Relaxed structures from a DFT study of gaseous Mo(MeCp)(NO); name: (methylcyclopentadienyl)(nitrosyl)molybdenum

They can include metastable forms and fragments. An ion may have rearranged or come apart. Learned potentials proposed many of the starting structures.

The neutral form of Mo(MeCp)(NO) (6 C, 7 H, 1 Mo, 1 N and 1 O atoms, triplet), relaxed in ωB97X-D3(BJ):
16
pbc="F F F"
Mo -0.445 1.468 0.604
C -0.927 -0.283 -0.773
C 0.32 -0.558 -0.11
C 0.585 -1.699 0.832
C 1.275 0.38 -0.609
C 0.62 1.235 -1.541
C -0.732 0.81 -1.666
H -1.847 -0.851 -0.638
H 0.836 -2.613 0.27
H 1.424 -1.468 1.504
H -0.298 -1.908 1.453
H 2.324 0.43 -0.316
H 1.084 2.057 -2.087
H -1.486 1.248 -2.321
N -1.138 1.06 2.182
O -1.594 0.692 3.217

The cation of Mo(MeCp)(NO) (6 C, 7 H, 1 Mo, 1 N and 1 O atoms, charge +1, doublet), relaxed in ωB97X-D3(BJ):
16
pbc="F F F"
Mo -0.167 1.406 0.909
C -1.129 0.152 -0.674
C 0.059 -0.526 -0.255
C 0.146 -1.891 0.351
C 1.15 0.348 -0.559
C 0.642 1.495 -1.268
C -0.756 1.375 -1.339
H -2.144 -0.237 -0.568
H 0.251 -2.63 -0.459
H 1.019 -1.984 1.011
H -0.761 -2.138 0.919
H 2.2 0.138 -0.347
H 1.24 2.324 -1.651
H -1.445 2.092 -1.789
N -0.165 0.439 2.444
O -0.139 -0.364 3.276

The anion of Mo(MeCp)(NO) (6 C, 7 H, 1 Mo, 1 N and 1 O atoms, charge -1, quartet), relaxed in ωB97X-D3(BJ):
16
pbc="F F F"
Mo -0.667 1.389 0.664
C -0.875 -0.449 -0.93
C 0.325 -0.66 -0.191
C 0.615 -1.821 0.722
C 1.225 0.39 -0.533
C 0.58 1.25 -1.47
C -0.718 0.728 -1.718
H -1.761 -1.086 -0.893
H 1.042 -2.676 0.166
H 1.331 -1.533 1.507
H -0.303 -2.163 1.224
H 2.234 0.512 -0.136
H 1.007 2.149 -1.916
H -1.465 1.157 -2.387
N -1.13 1.424 2.351
O -1.44 1.391 3.54
